Relaxed surfaces of ScCdCo4 (F-43m)

Miller indices refer to the conventional cell with roughly a = 6.9 Å. A slab's termination, or an adsorbate's site, needn't be the most stable one. Unless it was free, the lattice is the bulk crystal's, which may come from another functional.

A (111) slab (6 Cd, 24 Co and 6 Sc atoms, net moment 36.5 μB), relaxed in r2SCAN with the first 16 atoms held:
36
Lattice="4.8743 0 0 0 8.4426 0 0 0 26.8396" pbc="T T F"
Cd 0 0 11.43
Cd 2.437 4.221 11.43
Co 2.437 1.407 11.937
Co 0 5.628 11.937
Sc 0 2.814 12.425
Sc 2.437 7.035 12.425
Co 1.226 0.708 13.914
Co 3.648 0.708 13.914
Co 2.437 2.806 13.914
Co 1.211 4.929 13.914
Co 3.663 4.929 13.914
Co 0 7.027 13.914
Cd 0 2.814 15.41
Cd 2.437 7.035 15.41
Co 0 0 15.916
Co 2.437 4.221 15.916
Cd 2.437 1.398 7.468
Co 0 2.709 8.101
Co 2.437 7.074 8.125
Sc 2.437 4.242 8.469
Sc 0 8.369 8.454
Co 1.229 2.104 9.941
Co 3.645 2.104 9.941
Co 0 4.229 9.879
Co 1.2 6.303 9.891
Co 3.674 6.303 9.891
Co 2.437 8.433 9.956
Sc 2.437 1.413 16.389
Sc 0 5.617 16.476
Co 2.437 5.651 17.797
Co 1.22 3.473 17.878
Co 3.654 3.473 17.878
Co 1.233 7.769 17.855
Co 3.641 7.769 17.855
Co 0 1.419 17.953
Cd 2.437 1.39 19.281

A (111) slab (3 Cd, 12 Co and 3 Sc atoms, net moment 18.3 μB), relaxed in r2SCAN with the first 8 atoms held:
18
Lattice="4.8743 0 0 -2.4372 4.2213 0 0 0 26.3329" pbc="T T F"
Cd 0 0 10.923
Co 2.437 1.407 11.43
Sc 0 2.814 11.918
Co 1.226 0.708 13.408
Co 3.648 0.708 13.408
Co 2.437 2.806 13.408
Cd 0 2.814 14.903
Co 0 0 15.41
Co 0 2.814 7.637
Sc 0 0 7.98
Co 2.437 0.026 9.399
Co 1.241 2.098 9.399
Co 3.633 2.098 9.399
Sc 2.437 1.407 15.876
Co 0 1.404 17.403
Co -1.221 3.519 17.403
Co 1.221 3.519 17.403
Cd 2.437 1.407 18.75

A (110) slab (5 Cd, 20 Co and 5 Sc atoms, net moment 30.1 μB), relaxed in r2SCAN:
30
Lattice="4.8743 0 0 0 6.8933 0 0 0 27.0708" pbc="T T F"
Co 0 2.465 7.646
Cd 0 5.227 8.527
Co 1.208 0.81 8.75
Co 3.666 0.81 8.75
Sc 2.437 3.438 8.701
Co 2.437 5.975 9.762
Co 0 2.656 9.889
Sc 0 0.002 11.072
Cd 2.437 1.733 11.119
Co 1.233 4.348 11.101
Co 3.642 4.348 11.101
Co 0 2.617 12.334
Co 2.437 6.027 12.289
Co 1.218 0.876 13.535
Co 3.657 0.876 13.535
Sc 2.437 3.469 13.535
Cd 0 5.206 13.535
Co 0 2.617 14.737
Co 2.437 6.027 14.781
Sc 0 0.002 15.999
Cd 2.437 1.733 15.952
Co 1.233 4.348 15.97
Co 3.642 4.348 15.97
Co 0 2.656 17.182
Co 2.437 5.975 17.309
Co 1.208 0.81 18.321
Co 3.666 0.81 18.321
Sc 2.437 3.438 18.37
Cd 0 5.227 18.544
Co 0 2.465 19.424

A (311) slab (5 Cd, 20 Co and 5 Sc atoms, net moment 30.6 μB), relaxed in r2SCAN with the first 11 atoms held:
30
Lattice="4.8743 0 0 -2.4372 8.0831 0 0 0 24.5111" pbc="T T F"
Co 1.211 2.574 10.561
Co 3.663 2.574 10.561
Co 0 6.618 10.574
Cd 2.437 5.144 10.826
Co 2.437 0.726 11.607
Sc 0 4.409 12.385
Co -1.211 6.983 12.64
Co 1.211 6.983 12.64
Co 2.437 2.944 12.652
Cd 0 1.47 12.904
Co 2.437 5.135 13.685
Co 2.437 8 7.598
Sc 2.437 3.771 8.252
Cd 2.437 0.734 8.55
Co 0 2.114 8.572
Co -1.195 6.263 8.556
Co 1.195 6.263 8.556
Co 0 4.355 9.451
Sc 0 0.016 10.292
Sc 2.437 0.705 14.465
Co 1.236 3.314 14.726
Co 3.638 3.314 14.726
Co 2.437 7.267 14.751
Cd 0 5.846 15.027
Co 0 1.463 15.786
Sc 2.437 5.12 16.51
Co 0 3.575 16.723
Co -1.205 7.774 16.66
Co 1.205 7.774 16.66
Cd 2.437 2.157 17.107

A (100) slab (6 Cd, 24 Co and 6 Sc atoms, net moment 35.3 μB), relaxed in r2SCAN:
36
Lattice="6.8933 0 0 0 6.8933 0 0 0 25.24" pbc="T T F"
Cd 5.17 1.723 7.473
Co 2.652 1.004 8.372
Co 0.794 2.443 8.372
Co 5.889 4.245 8.372
Co 4.451 6.095 8.372
Sc 3.337 3.558 9.079
Sc 0.11 6.782 9.079
Co 4.315 0.873 10.04
Co 6.025 2.574 10.04
Co 0.885 4.324 10
Co 2.561 6.016 10
Cd 1.723 1.723 10.906
Cd 5.17 5.17 10.905
Co 6.049 0.843 11.749
Co 4.291 2.604 11.749
Co 2.571 4.331 11.742
Co 0.875 6.009 11.742
Sc 3.456 0 12.62
Sc 6.884 3.447 12.62
Co 0.875 0.884 13.498
Co 2.571 2.562 13.498
Co 4.291 4.289 13.491
Co 6.049 6.051 13.491
Cd 5.17 1.723 14.335
Cd 1.723 5.17 14.334
Co 2.561 0.877 15.24
Co 0.885 2.569 15.24
Co 6.025 4.319 15.2
Co 4.315 6.021 15.2
Sc 0.11 0.111 16.161
Sc 3.337 3.336 16.161
Co 4.451 0.798 16.868
Co 5.889 2.649 16.868
Co 0.794 4.451 16.868
Co 2.652 5.889 16.868
Cd 5.17 5.17 17.767

A (331) slab (7 Cd, 28 Co and 7 Sc atoms, net moment 42.6 μB), relaxed in r2SCAN with the first 16 atoms held:
42
Lattice="4.8743 0 0 2.4372 10.6233 0 0 0 25.7663" pbc="T T F"
Co 1.226 5.317 11.205
Co 3.648 5.317 11.205
Co 4.874 10.62 11.214
Cd 2.437 2.796 11.799
Co 2.437 7.262 11.991
Sc 4.874 1.118 12.194
Co 4.874 3.91 12.796
Co 3.663 9.231 12.786
Co 6.085 9.231 12.786
Cd 4.874 6.709 13.38
Co 2.437 0.552 13.572
Sc 2.437 5.032 13.776
Co 1.211 2.521 14.368
Co 3.663 2.521 14.368
Co 2.437 7.824 14.377
Cd 0 0 14.962
Sc 7.259 10.589 7.598
Co 4.86 2.755 8.222
Co 3.653 8.105 8.16
Co 6.026 8.09 8.185
Cd 4.854 5.597 8.511
Co 4.851 9.972 8.861
Sc 2.423 3.887 9.008
Co 1.239 1.367 9.543
Co 2.433 6.63 9.515
Co 3.615 1.372 9.55
Cd 2.439 9.489 10.28
Co 4.868 3.377 10.4
Sc 4.895 7.758 10.623
Co 4.876 4.432 15.159
Sc 4.875 8.936 15.363
Co 2.44 1.188 15.95
Co 3.622 6.437 15.965
Co 6.129 6.437 15.965
Cd 2.439 3.99 16.739
Co 2.439 8.36 16.797
Sc 4.875 2.216 16.927
Co 4.876 5.093 17.406
Co 3.68 10.255 17.459
Co 6.074 10.255 17.459
Cd 4.876 7.816 18.065
Co 2.44 1.485 18.179

A (211) slab (8 Cd, 32 Co and 8 Sc atoms, net moment 48.7 μB), relaxed in r2SCAN with the first 18 atoms held:
48
Lattice="4.8743 0 0 0 11.9396 0 0 0 25.4489" pbc="T T F"
Co 1.211 6.47 10.963
Co 3.663 6.47 10.963
Sc 2.437 0 11.671
Co 2.437 4.468 11.671
Cd 2.437 8.955 11.671
Co 0 10.45 11.68
Co 1.226 2.49 12.37
Co 3.648 2.49 12.37
Co 0 0.488 13.078
Cd 0 4.975 13.078
Co 2.437 6.47 13.087
Sc 0 7.96 13.078
Co 1.211 10.45 13.778
Co 3.663 10.45 13.778
Cd 2.437 0.995 14.485
Co 0 2.49 14.494
Sc 2.437 3.98 14.485
Co 2.437 8.448 14.485
Sc 0 0.136 7.48
Cd 0 8.984 7.471
Co 0 4.417 7.581
Co 2.437 10.459 7.613
Co 1.228 2.512 8.235
Co 3.646 2.512 8.235
Cd 2.437 4.965 8.701
Co 2.437 0.501 8.762
Co 0 6.402 8.89
Sc 2.437 7.932 8.881
Co 1.205 10.442 9.558
Co 3.669 10.442 9.558
Cd 0 0.984 10.282
Co 2.437 2.467 10.308
Sc 0 3.995 10.265
Co 0 8.416 10.28
Co 1.232 6.498 15.191
Co 3.642 6.498 15.191
Sc 0 0.056 15.924
Co 0 4.504 15.926
Cd 0 8.979 15.926
Co 2.437 10.431 15.898
Co 1.24 2.578 16.535
Co 3.634 2.578 16.535
Co 0 6.442 17.201
Sc 2.437 7.992 17.221
Co 2.437 0.637 17.277
Cd 2.437 4.958 17.338
Co 1.223 10.647 17.835
Co 3.651 10.647 17.835

A (210) slab (7 Cd, 28 Co and 7 Sc atoms, net moment 42.3 μB), relaxed in r2SCAN with the first 15 atoms held:
42
Lattice="6.8933 0 0 -3.4467 7.707 0 0 0 25.3068" pbc="T T F"
Sc 3.447 3.083 10.921
Co 6.026 1.92 11.308
Co -2.58 5.778 11.299
Cd 1.723 0.771 11.691
Co 0.867 3.471 12.084
Co 2.58 7.329 12.074
Sc 0 6.166 12.462
Co 4.314 1.154 12.84
Co 2.58 5.002 12.85
Cd -1.723 3.853 13.233
Co 2.58 2.705 13.616
Co -2.58 6.553 13.625
Sc 0 1.541 14.003
Co 2.58 0.378 14.391
Co 0.867 4.236 14.382
Co 0.981 2.044 7.624
Co 2.386 5.761 7.56
Sc -0.047 4.753 7.902
Co 2.633 3.557 8.281
Co 0.953 7.349 8.327
Cd 5.12 2.308 8.445
Co 2.649 1.206 8.987
Co 4.334 5.022 8.977
Sc -3.386 7.688 9.287
Co 0.779 2.722 9.74
Co -0.916 6.553 9.73
Cd 1.718 5.403 10.21
Co 4.308 0.41 10.545
Co -0.899 4.27 10.564
Cd 1.725 6.954 14.733
Co -0.888 5.817 15.13
Co 4.269 1.935 15.172
Sc 3.41 4.648 15.491
Co -0.825 3.505 15.945
Co -2.541 7.401 16.039
Cd 1.642 2.41 16.479
Co 6.068 1.149 16.671
Co 0.856 5.162 16.703
Sc 3.464 0.05 17.009
Co 4.315 2.773 17.285
Co 2.627 6.499 17.354
Cd -1.742 5.343 17.778
